Relaxed surfaces of Ag2CuSbSe4 (I-42m)

Miller indices refer to the conventional cell with roughly a = 5.8 Å, c = 12.5 Å. A slab's termination, or an adsorbate's site, needn't be the most stable one. Unless it was free, the lattice is the bulk crystal's, which may come from another functional.

A (101) slab with CuSbSe2 beyond the crystal's formula (10 Ag, 6 Cu, 6 Sb and 22 Se atoms), relaxed in r2SCAN+rVV10:
44
Lattice="5.7089 0 0 0 13.6771 0 0 0 29.9634" pbc="T T F"
Se 4.171 11.765 8.031
Cu 0.001 13.305 8.649
Se 4.411 7.401 8.909
Se 1.726 0.971 9.166
Ag 5.267 9.753 9.347
Sb 0.195 5.458 9.657
Sb 2.837 12.523 10.04
Se 4.064 3.812 10.395
Se 1.527 10.456 10.829
Ag 5.572 1.765 10.879
Ag 3.071 8.212 10.949
Se 1.446 6.341 11.793
Se 4.458 13.239 11.893
Cu 2.818 4.461 12.31
Cu 0.054 11.324 12.511
Se 1.436 2.576 12.94
Se 4.324 9.458 12.989
Ag 5.535 7.259 13.598
Ag 2.808 0.499 13.714
Se 4.167 5.142 14.184
Se 1.357 12.093 14.369
Sb 0.025 3.264 14.982
Sb 2.849 10.103 14.982
Se 1.357 8.113 15.594
Se 4.167 1.386 15.78
Ag 2.808 6.03 16.249
Ag 5.535 12.946 16.365
Se 1.436 3.952 17.023
Se 4.324 10.748 16.974
Cu 0.054 8.882 17.452
Cu 2.818 2.067 17.653
Se 4.458 6.966 18.07
Se 1.446 0.187 18.171
Ag 3.071 11.994 19.015
Ag 5.572 4.763 19.085
Se 1.527 9.749 19.134
Se 4.064 2.716 19.568
Sb 2.837 7.683 19.923
Sb 0.195 1.07 20.307
Ag 5.267 10.452 20.616
Se 1.726 5.557 20.797
Se 4.411 12.805 21.054
Cu 0.001 6.9 21.314
Se 4.171 8.441 21.932

A (101) slab (8 Ag, 4 Cu, 4 Sb and 16 Se atoms), relaxed in r2SCAN+rVV10:
32
Lattice="5.7089 0 0 0 13.6771 0 0 0 24.7756" pbc="T T F"
Se 0.87 4.791 7.584
Se 4.287 11.832 7.908
Cu 0.068 13.423 8.531
Se 4.213 7.507 8.773
Ag 2.614 3.734 8.929
Se 1.853 1.049 8.978
Ag 5.284 9.763 9.217
Sb 5.667 5.673 9.71
Sb 2.875 12.523 9.888
Se 4.338 3.679 10.7
Se 1.549 10.458 10.676
Ag 0.158 1.49 10.911
Ag 3.089 8.279 10.964
Se 1.455 6.359 11.718
Se 4.435 13.189 11.818
Cu 2.784 4.456 12.388
Cu 0.086 11.294 12.388
Se 4.435 9.399 12.957
Se 1.455 2.552 13.058
Ag 3.089 0.632 13.812
Ag 0.158 7.421 13.864
Se 4.338 5.232 14.075
Se 1.549 12.13 14.1
Sb 2.875 10.065 14.887
Sb 5.667 3.238 15.066
Ag 5.284 12.825 15.558
Ag 2.614 5.177 15.847
Se 1.853 7.862 15.797
Se 4.213 1.404 16.003
Cu 0.068 9.165 16.244
Se 4.287 10.756 16.868
Se 0.87 4.12 17.192

A (101) slab with Ag4Se4 beyond the crystal's formula (12 Ag, 4 Cu, 4 Sb and 20 Se atoms), relaxed in r2SCAN+rVV10:
40
Lattice="5.7089 0 0 0 13.6771 0 0 0 28.4472" pbc="T T F"
Se 1.474 10.019 8.071
Se 0.06 8.161 8.284
Se 3.919 12.453 8.362
Ag 3.84 9.632 9.027
Ag 5.466 0.577 9.117
Cu 0.127 11.546 9.252
Se 1.276 2.481 9.632
Ag 2.687 0.239 10.189
Se 4.177 5.056 10.584
Ag 5.696 7.096 10.624
Se 1.219 11.972 11.28
Sb 5.575 3.188 11.59
Sb 2.883 10.023 11.635
Se 3.998 1.302 12.343
Ag 2.718 6.068 12.471
Se 1.221 8.233 12.505
Ag 5.401 12.943 13.203
Se 1.387 3.962 13.494
Se 4.043 10.827 13.81
Cu 2.713 2.073 14.224
Cu 5.399 8.911 14.224
Se 4.043 6.996 14.637
Se 1.387 0.183 14.954
Ag 5.401 4.88 15.244
Se 1.221 9.59 15.942
Ag 2.718 11.754 15.976
Se 3.998 2.844 16.104
Sb 2.883 7.8 16.812
Sb 5.575 0.957 16.857
Se 1.219 5.85 17.167
Ag 5.696 10.727 17.823
Se 4.177 12.767 17.863
Ag 2.687 3.906 18.258
Se 1.276 1.664 18.815
Cu 0.127 6.277 19.196
Ag 5.466 3.568 19.33
Ag 3.84 8.19 19.42
Se 3.919 5.369 20.085
Se 0.06 9.662 20.163
Se 1.474 7.804 20.376

A (101) slab with Ag2Sb2Se4 beyond the crystal's formula (10 Ag, 4 Cu, 6 Sb and 20 Se atoms), relaxed in r2SCAN+rVV10:
40
Lattice="5.7089 0 0 0 13.6771 0 0 0 28.7103" pbc="T T F"
Se 4.325 11.643 7.528
Se 4.413 7.261 8.344
Ag 5.265 9.612 8.739
Sb 0.238 5.363 9.087
Sb 2.771 12.555 9.204
Se 4.015 3.782 9.765
Se 1.577 10.369 10.142
Ag 3.066 8.178 10.343
Ag 5.113 1.855 10.997
Se 4.525 13.055 11.115
Se 1.45 6.291 11.221
Cu 2.857 4.439 11.724
Cu 0.194 11.234 11.831
Se 4.338 9.463 12.34
Se 1.533 2.515 12.383
Ag 3.04 0.39 12.98
Ag 5.556 7.293 12.996
Se 4.196 5.151 13.581
Se 1.384 12.105 13.7
Sb 0.067 3.264 14.355
Sb 2.86 10.103 14.355
Se 1.384 8.1 15.011
Se 4.196 1.377 15.13
Ag 3.04 6.138 15.731
Ag 5.556 12.913 15.714
Se 1.533 4.013 16.327
Se 4.338 10.742 16.37
Cu 0.194 8.972 16.879
Cu 2.857 2.089 16.986
Se 1.45 0.238 17.49
Se 4.525 7.151 17.595
Ag 5.113 4.673 17.714
Ag 3.066 12.027 18.367
Se 1.577 9.836 18.568
Se 4.015 2.746 18.945
Sb 2.771 7.65 19.506
Sb 0.238 1.165 19.623
Ag 5.265 10.593 19.971
Se 4.413 12.944 20.366
Se 4.325 8.562 21.182

A (101) slab with Ag2CuSbSe2 beyond the crystal's formula (12 Ag, 6 Cu, 6 Sb and 22 Se atoms), relaxed in r2SCAN+rVV10:
46
Lattice="5.7089 0 0 0 13.6771 0 0 0 29.9634" pbc="T T F"
Se 4.19 11.641 8.014
Cu 5.638 13.318 8.482
Se 1.75 0.945 8.625
Se 4.444 7.369 8.805
Ag 5.349 9.69 9.38
Ag 2.03 3.362 9.595
Sb 0.27 5.535 9.688
Sb 2.813 12.506 9.955
Ag 0.073 1.552 10.66
Se 4.311 3.783 10.66
Se 1.589 10.391 10.848
Ag 3.219 8.199 10.949
Se 1.461 6.434 11.799
Se 4.508 13.224 11.776
Cu 2.741 4.473 12.361
Cu 0.103 11.33 12.492
Se 1.382 2.563 12.934
Se 4.345 9.491 13.021
Ag 2.859 0.494 13.57
Ag 5.488 7.252 13.616
Se 4.113 5.155 14.257
Se 1.37 12.135 14.349
Sb 5.668 3.264 14.982
Sb 2.81 10.103 14.982
Se 1.37 8.07 15.614
Se 4.113 1.373 15.706
Ag 5.488 12.953 16.348
Ag 2.859 6.034 16.393
Se 4.345 10.715 16.942
Se 1.382 3.966 17.029
Cu 0.103 8.876 17.471
Cu 2.741 2.055 17.602
Se 1.461 0.094 18.165
Se 4.508 6.981 18.188
Ag 3.219 12.007 19.014
Se 1.589 9.814 19.115
Se 4.311 2.745 19.304
Ag 0.073 4.976 19.304
Sb 2.813 7.699 20.009
Sb 0.27 0.993 20.275
Ag 2.03 3.166 20.369
Ag 5.349 10.516 20.583
Se 4.444 12.836 21.158
Se 1.75 5.583 21.338
Cu 5.638 6.888 21.482
Se 4.19 8.564 21.95

A (101) slab with Ag2Sb2Se8 beyond the crystal's formula (10 Ag, 4 Cu, 6 Sb and 24 Se atoms), relaxed in r2SCAN+rVV10:
44
Lattice="5.7089 0 0 0 13.6771 0 0 0 28.7103" pbc="T T F"
Se 0.937 4.49 7.552
Se 4.409 12.158 7.658
Se 4.799 7.555 8.178
Se 1.528 2.446 8.55
Ag 5.299 10.021 8.664
Sb 2.82 12.859 9.422
Sb 5.55 5.595 9.635
Se 3.47 3.354 9.667
Ag 3.226 8.496 9.989
Se 1.654 10.577 10.128
Ag 5.41 1.802 10.477
Se 1.825 6.53 11.083
Se 4.549 13.179 11.369
Cu 2.705 4.382 11.68
Cu 0.185 11.244 11.852
Se 4.395 9.431 12.315
Se 1.403 2.509 12.429
Ag 0.055 7.25 12.862
Ag 2.918 0.456 13.168
Se 4.186 5.169 13.413
Se 1.391 12.056 13.735
Sb 5.628 3.264 14.355
Sb 2.953 10.103 14.355
Se 1.391 8.149 14.975
Se 4.186 1.359 15.298
Ag 2.918 6.073 15.543
Ag 0.055 12.956 15.849
Se 1.403 4.019 16.281
Se 4.395 10.774 16.395
Cu 0.185 8.961 16.858
Cu 2.705 2.146 17.03
Se 4.549 7.027 17.341
Se 1.825 13.676 17.627
Ag 5.41 4.726 18.234
Se 1.654 9.629 18.582
Ag 3.226 11.709 18.721
Se 3.47 3.174 19.044
Sb 5.55 0.933 19.076
Sb 2.82 7.346 19.288
Ag 5.299 10.184 20.046
Se 1.528 4.083 20.161
Se 4.799 12.651 20.533
Se 4.409 8.047 21.052
Se 0.937 2.038 21.159

A (101) slab with Ag2SbSe4 beyond the crystal's formula (6 Ag, 2 Cu, 3 Sb and 12 Se atoms), relaxed in r2SCAN+rVV10:
23
Lattice="5.7089 0 0 -2.8545 6.8386 0 0 0 28.7103" pbc="T T F"
Se 1.355 4.717 7.259
Se 1.496 0.567 8.203
Ag 2.467 2.869 8.659
Sb 0.073 5.564 9.14
Ag 0.253 1.514 10.25
Se -1.342 3.646 10.182
Se 1.555 6.372 11.114
Cu 2.88 4.514 11.84
Se 1.479 2.621 12.37
Ag 2.736 0.405 12.89
Se -1.556 5.239 13.74
Sb -0.026 3.264 14.355
Se 4.153 1.289 14.971
Ag 2.736 6.124 15.82
Se 1.479 3.907 16.34
Cu 2.88 2.014 16.871
Se 1.555 0.156 17.596
Se 4.367 2.882 18.528
Ag 0.253 5.014 18.46
Sb 0.073 0.965 19.571
Ag 2.467 3.659 20.051
Se 1.496 5.962 20.508
Se 1.355 1.811 21.451

A (001) slab with O added as an adsorbate (4 Ag, 2 Cu, 1 O, 2 Sb and 8 Se atoms), relaxed in RPBE with the first 11 atoms held:
17
Lattice="5.9176 0 0 0 5.9176 0 0 0 27.0949" pbc="T T F"
Ag 0 2.959 7.175
Se 4.216 1.22 7.636
Se 1.702 4.698 7.636
Cu 0 0 9.046
Sb 2.959 2.959 9.159
Se 1.326 1.479 10.604
Se 4.592 4.438 10.604
Ag 2.959 0 12.106
Ag 0 2.959 12.489
Se 4.285 1.48 13.991
Se 1.633 4.438 13.991
Sb 0.166 0.165 15.443
Cu 2.998 2.966 15.482
Se 1.322 1.852 16.98
O 5.569 4.966 17.047
Se 4.149 3.806 17.452
Ag 2.515 5.672 17.688

A (001) slab with CO added as an adsorbate (4 Ag, 1 C, 2 Cu, 1 O, 2 Sb and 8 Se atoms), relaxed in RPBE with the first 11 atoms held:
18
Lattice="5.9176 0 0 0 5.9176 0 0 0 27.0949" pbc="T T F"
Ag 0 2.959 7.175
Se 4.216 1.22 7.636
Se 1.702 4.698 7.636
Cu 0 0 9.046
Sb 2.959 2.959 9.159
Se 1.326 1.479 10.604
Se 4.592 4.438 10.604
Ag 2.959 0 12.106
Ag 0 2.959 12.489
Se 4.285 1.48 13.991
Se 1.633 4.438 13.991
Sb 5.915 5.914 15.422
Cu 2.954 2.955 15.532
Se 1.32 1.688 16.924
Se 4.563 4.259 16.929
Ag 3.01 0.095 18.058
C 2.957 5.839 20.209
O 2.544 5.28 21.122

A (102) slab with CO2H added as an adsorbate (16 Ag, 1 C, 8 Cu, 1 H, 2 O, 8 Sb and 32 Se atoms), relaxed in RPBE with the first 32 atoms held:
68
Lattice="11.8351 0 0 0 17.356 0 0 0 21.1428" pbc="T T F"
Sb 3.077 1.952 5.951
Sb 8.995 1.952 5.951
Se 1.467 3.979 5.986
Se 7.384 3.979 5.986
Se 1.259 0.071 6.143
Se 7.177 0.071 6.143
Se 1.388 8.647 6.07
Se 7.305 8.647 6.07
Se 1.654 12.777 6.16
Se 7.571 12.777 6.16
Ag 2.509 6.269 6.473
Ag 8.427 6.269 6.473
Ag 2.407 15.154 6.607
Ag 8.324 15.154 6.607
Cu 2.48 10.691 6.688
Cu 8.397 10.691 6.688
Se 4.371 10.811 8.114
Se 10.289 10.811 8.114
Cu 0 0 8.239
Cu 5.918 0 8.239
Se 4.505 2.042 8.212
Se 10.423 2.042 8.212
Ag 0 4.339 8.239
Ag 5.918 4.339 8.239
Sb 0 8.678 8.239
Sb 5.918 8.678 8.239
Ag 0 13.017 8.239
Ag 5.918 13.017 8.239
Se 4.505 15.314 8.267
Se 10.423 15.314 8.267
Se 4.371 6.545 8.364
Se 10.289 6.545 8.364
Se 1.47 0.126 10.244
Se 7.385 0.158 10.233
Se 1.523 4.579 10.395
Se 7.394 4.62 10.424
Cu 2.977 6.548 10.429
Cu 8.862 6.572 10.417
Se 1.602 8.61 10.407
Se 7.55 8.705 10.356
Sb 2.87 15.259 10.386
Sb 8.818 15.317 10.385
Ag 3.063 2.368 10.492
Ag 8.968 2.428 10.488
Ag 3.087 10.899 10.536
Se 7.411 13.096 10.535
Se 1.35 13.056 10.635
Ag 9.233 10.899 10.691
Cu 5.535 13.407 11.924
Ag 5.506 8.645 12.038
Cu 11.298 13.274 12.046
Ag 11.422 0.339 12.105
Ag 5.521 0.353 12.1
Ag 11.362 8.81 12.081
Se 10.159 6.544 12.482
Se 10.212 15.351 12.544
Se 4.143 6.521 12.576
Se 4.837 11.2 12.607
Se 4.282 15.343 12.552
Se 10.407 2.629 12.725
Sb 0.152 4.683 12.7
Sb 6.005 4.688 12.726
Se 4.456 2.609 12.754
Se 10.726 11.166 12.79
H 3.484 13.176 13.868
C 3.458 11.267 14.099
O 3.058 12.505 14.449
O 3.066 10.262 14.626

A (102) slab with CO2H added as an adsorbate (16 Ag, 1 C, 8 Cu, 1 H, 2 O, 8 Sb and 32 Se atoms), relaxed in RPBE with the first 32 atoms held:
68
Lattice="11.8351 0 0 0 17.356 0 0 0 21.1428" pbc="T T F"
Sb 3.077 1.952 5.951
Sb 8.995 1.952 5.951
Se 1.467 3.979 5.986
Se 7.384 3.979 5.986
Se 1.259 0.071 6.143
Se 7.177 0.071 6.143
Se 1.388 8.647 6.07
Se 7.305 8.647 6.07
Se 1.654 12.777 6.16
Se 7.571 12.777 6.16
Ag 2.509 6.269 6.473
Ag 8.427 6.269 6.473
Ag 2.407 15.154 6.607
Ag 8.324 15.154 6.607
Cu 2.48 10.691 6.688
Cu 8.397 10.691 6.688
Se 4.371 10.811 8.114
Se 10.289 10.811 8.114
Cu 0 0 8.239
Cu 5.918 0 8.239
Se 4.505 2.042 8.212
Se 10.423 2.042 8.212
Ag 0 4.339 8.239
Ag 5.918 4.339 8.239
Sb 0 8.678 8.239
Sb 5.918 8.678 8.239
Ag 0 13.017 8.239
Ag 5.918 13.017 8.239
Se 4.505 15.314 8.267
Se 10.423 15.314 8.267
Se 4.371 6.545 8.364
Se 10.289 6.545 8.364
Se 1.58 0.227 10.104
Se 7.593 0.153 10.056
Se 1.59 8.509 10.348
Sb 2.811 15.265 10.33
Se 1.483 4.571 10.43
Se 7.4 4.572 10.447
Cu 3.018 6.472 10.447
Se 7.589 8.573 10.387
Sb 8.812 15.182 10.384
Ag 3.124 2.431 10.527
Ag 9.05 2.415 10.546
Cu 8.932 6.482 10.452
Ag 2.918 10.824 10.494
Ag 9.247 10.537 10.622
Se 0.789 12.529 10.846
Se 6.291 12.74 11.261
Ag 11.589 0.541 11.94
Ag 5.824 0.563 11.873
Ag 5.576 8.348 11.958
Ag 11.353 8.747 12.057
Se 4.953 11.023 12.222
Se 11.013 11.369 12.297
Se 4.267 15.781 12.408
Se 10.236 15.67 12.482
Se 4.093 6.429 12.648
Se 10.108 6.564 12.586
Cu 4.477 13.386 12.663
Cu 11.716 13.851 12.71
Se 4.529 2.57 12.797
Se 10.438 2.676 12.812
Sb 0.16 4.735 12.752
Sb 6.064 4.653 12.77
O 2.842 13.107 13.672
O 0.944 14.038 14.437
C 2.18 13.799 14.52
H 2.707 14.193 15.414

A (102) slab with CO2H added as an adsorbate (16 Ag, 1 C, 8 Cu, 1 H, 2 O, 8 Sb and 32 Se atoms), relaxed in RPBE with the first 32 atoms held:
68
Lattice="11.8351 0 0 0 17.356 0 0 0 21.1428" pbc="T T F"
Sb 3.077 1.952 5.951
Sb 8.995 1.952 5.951
Se 1.467 3.979 5.986
Se 7.384 3.979 5.986
Se 1.259 0.071 6.143
Se 7.177 0.071 6.143
Se 1.388 8.647 6.07
Se 7.305 8.647 6.07
Se 1.654 12.777 6.16
Se 7.571 12.777 6.16
Ag 2.509 6.269 6.473
Ag 8.427 6.269 6.473
Ag 2.407 15.154 6.607
Ag 8.324 15.154 6.607
Cu 2.48 10.691 6.688
Cu 8.397 10.691 6.688
Se 4.371 10.811 8.114
Se 10.289 10.811 8.114
Cu 0 0 8.239
Cu 5.918 0 8.239
Se 4.505 2.042 8.212
Se 10.423 2.042 8.212
Ag 0 4.339 8.239
Ag 5.918 4.339 8.239
Sb 0 8.678 8.239
Sb 5.918 8.678 8.239
Ag 0 13.017 8.239
Ag 5.918 13.017 8.239
Se 4.505 15.314 8.267
Se 10.423 15.314 8.267
Se 4.371 6.545 8.364
Se 10.289 6.545 8.364
Se 1.612 0.226 10.129
Se 7.43 0.13 10.164
Sb 2.836 15.242 10.342
Se 1.504 4.628 10.409
Se 7.426 4.602 10.402
Cu 2.991 6.551 10.42
Cu 8.878 6.571 10.409
Se 1.581 8.587 10.368
Se 7.466 8.625 10.424
Ag 8.978 2.385 10.488
Ag 3.122 2.461 10.518
Sb 8.952 15.344 10.513
Ag 8.964 10.815 10.561
Se 7.402 13.158 10.563
Ag 3.06 10.786 10.669
Se 0.648 12.486 11.041
Cu 5.461 13.447 11.892
Ag 11.603 0.428 11.979
Ag 5.602 0.537 12.014
Ag 11.22 8.723 11.961
Ag 5.313 8.981 12.045
Se 10.877 11.246 12.341
Se 4.425 15.53 12.364
Se 10.053 6.53 12.547
Se 4.246 6.644 12.499
Se 4.646 11.39 12.595
Cu 0.22 14.128 12.61
Se 10.441 2.64 12.706
Sb 0.119 4.719 12.706
Sb 6.09 4.79 12.712
Se 4.51 2.734 12.774
Se 10.265 15.658 12.827
O 1.011 14.428 14.382
O 11.297 15.996 15.004
C 0.47 15.263 15.186
H 0.968 15.347 16.177

A (102) slab (16 Ag, 8 Cu, 8 Sb and 32 Se atoms), relaxed in RPBE with the first 32 atoms held:
64
Lattice="11.8351 0 0 0 17.356 0 0 0 21.1428" pbc="T T F"
Sb 3.077 1.952 5.951
Sb 8.995 1.952 5.951
Se 1.467 3.979 5.986
Se 7.384 3.979 5.986
Se 1.259 0.071 6.143
Se 7.177 0.071 6.143
Se 1.388 8.647 6.07
Se 7.305 8.647 6.07
Se 1.654 12.777 6.16
Se 7.571 12.777 6.16
Ag 2.509 6.269 6.473
Ag 8.427 6.269 6.473
Ag 2.407 15.154 6.607
Ag 8.324 15.154 6.607
Cu 2.48 10.691 6.688
Cu 8.397 10.691 6.688
Se 4.371 10.811 8.114
Se 10.289 10.811 8.114
Cu 0 0 8.239
Cu 5.918 0 8.239
Se 4.505 2.042 8.212
Se 10.423 2.042 8.212
Ag 0 4.339 8.239
Ag 5.918 4.339 8.239
Sb 0 8.678 8.239
Sb 5.918 8.678 8.239
Ag 0 13.017 8.239
Ag 5.918 13.017 8.239
Se 4.505 15.314 8.267
Se 10.423 15.314 8.267
Se 4.371 6.545 8.364
Se 10.289 6.545 8.364
Se 1.575 0.216 10.112
Se 7.485 0.221 10.117
Sb 2.784 15.241 10.319
Sb 8.698 15.245 10.323
Se 1.483 4.579 10.432
Se 7.387 4.582 10.441
Cu 2.99 6.503 10.435
Cu 8.908 6.493 10.439
Se 1.626 8.558 10.386
Se 7.557 8.56 10.378
Ag 3.14 2.43 10.537
Ag 9.051 2.436 10.531
Ag 3.234 10.641 10.654
Ag 9.147 10.659 10.66
Se 0.952 12.483 10.853
Se 6.871 12.481 10.853
Ag 11.56 0.543 11.901
Ag 5.631 0.565 11.897
Ag 5.388 8.681 11.917
Ag 11.284 8.694 11.92
Cu 5.29 13.781 12.046
Cu 11.209 13.799 12.033
Se 5.19 11.341 12.276
Se 11.106 11.351 12.275
Se 4.166 15.721 12.481
Se 10.069 15.724 12.49
Se 10.068 6.549 12.581
Se 4.138 6.557 12.588
Sb 0.145 4.732 12.743
Se 4.492 2.68 12.829
Se 10.419 2.671 12.815
Sb 6.051 4.741 12.758

A (102) slab with CO2H added as an adsorbate (16 Ag, 1 C, 8 Cu, 1 H, 2 O, 8 Sb and 32 Se atoms), relaxed in RPBE with the first 32 atoms held:
68
Lattice="11.8351 0 0 0 17.356 0 0 0 21.1428" pbc="T T F"
Sb 3.077 1.952 5.951
Sb 8.995 1.952 5.951
Se 1.467 3.979 5.986
Se 7.384 3.979 5.986
Se 1.259 0.071 6.143
Se 7.177 0.071 6.143
Se 1.388 8.647 6.07
Se 7.305 8.647 6.07
Se 1.654 12.777 6.16
Se 7.571 12.777 6.16
Ag 2.509 6.269 6.473
Ag 8.427 6.269 6.473
Ag 2.407 15.154 6.607
Ag 8.324 15.154 6.607
Cu 2.48 10.691 6.688
Cu 8.397 10.691 6.688
Se 4.371 10.811 8.114
Se 10.289 10.811 8.114
Cu 0 0 8.239
Cu 5.918 0 8.239
Se 4.505 2.042 8.212
Se 10.423 2.042 8.212
Ag 0 4.339 8.239
Ag 5.918 4.339 8.239
Sb 0 8.678 8.239
Sb 5.918 8.678 8.239
Ag 0 13.017 8.239
Ag 5.918 13.017 8.239
Se 4.505 15.314 8.267
Se 10.423 15.314 8.267
Se 4.371 6.545 8.364
Se 10.289 6.545 8.364
Se 1.589 0.153 10.145
Se 7.351 0.178 10.219
Sb 2.78 15.152 10.293
Se 1.477 4.566 10.429
Se 7.397 4.604 10.423
Cu 2.989 6.482 10.436
Cu 8.872 6.563 10.427
Se 1.624 8.54 10.354
Se 7.51 8.658 10.412
Sb 8.8 15.359 10.397
Ag 3.102 2.405 10.515
Ag 8.98 2.417 10.497
Ag 3.196 10.718 10.577
Ag 9.11 10.795 10.644
Se 7.43 13.108 10.577
Se 0.913 12.473 10.833
Ag 11.578 0.471 11.944
Cu 5.509 13.459 11.879
Ag 11.348 8.643 11.959
Ag 5.484 0.366 12.09
Ag 5.405 8.691 12.063
Cu 11.224 13.746 12.127
Se 11.127 11.292 12.3
Se 4.225 15.378 12.447
Se 4.14 6.506 12.583
Se 10.043 6.531 12.569
Se 4.83 11.262 12.626
Se 10.08 15.662 12.636
Sb 0.099 4.697 12.728
Sb 6.035 4.7 12.737
Se 4.476 2.63 12.783
Se 10.391 2.623 12.762
H 3.449 13.282 13.811
C 3.402 11.373 14.076
O 3.009 12.62 14.394
O 2.986 10.38 14.609

A (102) slab (16 Ag, 8 Cu, 8 Sb and 32 Se atoms), relaxed in RPBE with the first 32 atoms held:
64
Lattice="11.8351 0 0 0 17.356 0 0 0 21.1428" pbc="T T F"
Sb 3.077 1.952 5.951
Sb 8.995 1.952 5.951
Se 1.467 3.979 5.986
Se 7.384 3.979 5.986
Se 1.259 0.071 6.143
Se 7.177 0.071 6.143
Se 1.388 8.647 6.07
Se 7.305 8.647 6.07
Se 1.654 12.777 6.16
Se 7.571 12.777 6.16
Ag 2.509 6.269 6.473
Ag 8.427 6.269 6.473
Ag 2.407 15.154 6.607
Ag 8.324 15.154 6.607
Cu 2.48 10.691 6.688
Cu 8.397 10.691 6.688
Se 4.371 10.811 8.114
Se 10.289 10.811 8.114
Cu 0 0 8.239
Cu 5.918 0 8.239
Se 4.505 2.042 8.212
Se 10.423 2.042 8.212
Ag 0 4.339 8.239
Ag 5.918 4.339 8.239
Sb 0 8.678 8.239
Sb 5.918 8.678 8.239
Ag 0 13.017 8.239
Ag 5.918 13.017 8.239
Se 4.505 15.314 8.267
Se 10.423 15.314 8.267
Se 4.371 6.545 8.364
Se 10.289 6.545 8.364
Se 1.592 0.182 10.139
Se 7.353 0.173 10.221
Se 1.648 8.592 10.338
Sb 2.786 15.183 10.3
Se 1.472 4.6 10.44
Se 7.435 4.592 10.401
Cu 2.985 6.509 10.433
Cu 8.896 6.56 10.428
Se 7.524 8.625 10.42
Sb 8.762 15.319 10.396
Ag 3.109 2.437 10.513
Ag 8.997 2.388 10.496
Ag 8.972 10.873 10.572
Ag 3.254 10.743 10.68
Se 7.274 13.078 10.678
Se 0.873 12.464 10.832
Ag 11.561 0.476 11.924
Ag 11.392 8.631 11.945
Cu 5.339 13.358 11.988
Ag 5.457 0.422 12.066
Ag 5.421 8.881 12.072
Cu 11.197 13.755 12.112
Se 11.046 11.295 12.234
Se 4.26 15.433 12.415
Se 4.261 6.591 12.503
Se 10.052 6.553 12.584
Se 10.058 15.674 12.626
Sb 0.102 4.707 12.74
Sb 6.097 4.734 12.717
Se 4.74 11.253 12.727
Se 10.392 2.633 12.769
Se 4.493 2.697 12.776

A (102) slab with CO added as an adsorbate (16 Ag, 1 C, 8 Cu, 1 O, 8 Sb and 32 Se atoms), relaxed in RPBE with the first 32 atoms held:
66
Lattice="11.8351 0 0 0 17.356 0 0 0 21.1428" pbc="T T F"
Sb 3.077 1.952 5.951
Sb 8.995 1.952 5.951
Se 1.467 3.979 5.986
Se 7.384 3.979 5.986
Se 1.259 0.071 6.143
Se 7.177 0.071 6.143
Se 1.388 8.647 6.07
Se 7.305 8.647 6.07
Se 1.654 12.777 6.16
Se 7.571 12.777 6.16
Ag 2.509 6.269 6.473
Ag 8.427 6.269 6.473
Ag 2.407 15.154 6.607
Ag 8.324 15.154 6.607
Cu 2.48 10.691 6.688
Cu 8.397 10.691 6.688
Se 4.371 10.811 8.114
Se 10.289 10.811 8.114
Cu 0 0 8.239
Cu 5.918 0 8.239
Se 4.505 2.042 8.212
Se 10.423 2.042 8.212
Ag 0 4.339 8.239
Ag 5.918 4.339 8.239
Sb 0 8.678 8.239
Sb 5.918 8.678 8.239
Ag 0 13.017 8.239
Ag 5.918 13.017 8.239
Se 4.505 15.314 8.267
Se 10.423 15.314 8.267
Se 4.371 6.545 8.364
Se 10.289 6.545 8.364
Ag 2.488 10.928 9.972
Se 1.441 0.131 10.239
Se 7.423 0.22 10.215
Se 7.65 8.792 10.306
Se 1.521 4.559 10.399
Se 7.389 4.616 10.44
Cu 8.862 6.591 10.424
Se 1.545 8.516 10.438
Sb 2.833 15.268 10.388
Sb 8.85 15.38 10.386
Ag 3.051 2.36 10.478
Ag 9.019 2.491 10.501
Cu 3.037 6.498 10.462
Se 7.421 13.197 10.576
Ag 9.485 10.932 10.719
Se 1.278 13.092 10.754
Ag 5.851 7.943 11.819
Cu 5.826 14.312 11.769
Ag 5.553 0.125 12.018
Ag 11.434 0.341 12.131
Ag 11.319 8.796 12.16
Cu 11.195 13.256 12.163
Se 10.145 6.509 12.502
Se 10.187 15.383 12.583
Se 4.504 2.427 12.705
Sb 0.165 4.676 12.709
Se 4.115 6.375 12.678
Se 4.059 15.407 12.702
Se 10.421 2.624 12.761
Sb 6.012 4.52 12.762
Se 10.735 11.145 12.964
Se 7.051 11.054 15.238
C 5.549 10.933 16.076
O 4.529 10.852 16.643

A (102) slab with CO added as an adsorbate (16 Ag, 1 C, 8 Cu, 1 O, 8 Sb and 32 Se atoms), relaxed in RPBE with the first 32 atoms held:
66
Lattice="11.8351 0 0 0 17.356 0 0 0 21.1428" pbc="T T F"
Sb 3.077 1.952 5.951
Sb 8.995 1.952 5.951
Se 1.467 3.979 5.986
Se 7.384 3.979 5.986
Se 1.259 0.071 6.143
Se 7.177 0.071 6.143
Se 1.388 8.647 6.07
Se 7.305 8.647 6.07
Se 1.654 12.777 6.16
Se 7.571 12.777 6.16
Ag 2.509 6.269 6.473
Ag 8.427 6.269 6.473
Ag 2.407 15.154 6.607
Ag 8.324 15.154 6.607
Cu 2.48 10.691 6.688
Cu 8.397 10.691 6.688
Se 4.371 10.811 8.114
Se 10.289 10.811 8.114
Cu 0 0 8.239
Cu 5.918 0 8.239
Se 4.505 2.042 8.212
Se 10.423 2.042 8.212
Ag 0 4.339 8.239
Ag 5.918 4.339 8.239
Sb 0 8.678 8.239
Sb 5.918 8.678 8.239
Ag 0 13.017 8.239
Ag 5.918 13.017 8.239
Se 4.505 15.314 8.267
Se 10.423 15.314 8.267
Se 4.371 6.545 8.364
Se 10.289 6.545 8.364
Se 1.58 0.203 10.144
Se 7.399 0.139 10.207
Se 1.6 8.596 10.35
Sb 2.796 15.214 10.305
Se 1.492 4.614 10.418
Se 7.429 4.596 10.407
Cu 2.98 6.539 10.421
Cu 8.889 6.564 10.42
Se 7.471 8.613 10.421
Sb 8.817 15.283 10.422
Ag 3.103 2.437 10.513
Ag 8.995 2.385 10.502
Ag 8.891 10.863 10.51
Ag 3.043 10.851 10.659
Se 7.263 13.09 10.672
Se 0.698 12.535 10.898
Ag 11.508 0.433 11.938
Ag 5.525 0.476 12.041
Ag 11.303 8.77 11.999
Ag 5.328 8.934 12.04
Cu 5.329 13.405 11.978
Se 10.887 11.343 12.23
Se 4.289 15.498 12.403
Se 4.235 6.614 12.502
Se 10.081 6.582 12.55
Se 10.111 15.604 12.627
Se 10.42 2.655 12.747
Sb 0.116 4.732 12.715
Sb 6.083 4.765 12.714
Se 4.623 11.311 12.653
Se 4.496 2.715 12.77
Cu 11.79 13.907 12.79
C 0.936 13.861 14.359
O 1.511 13.822 15.35
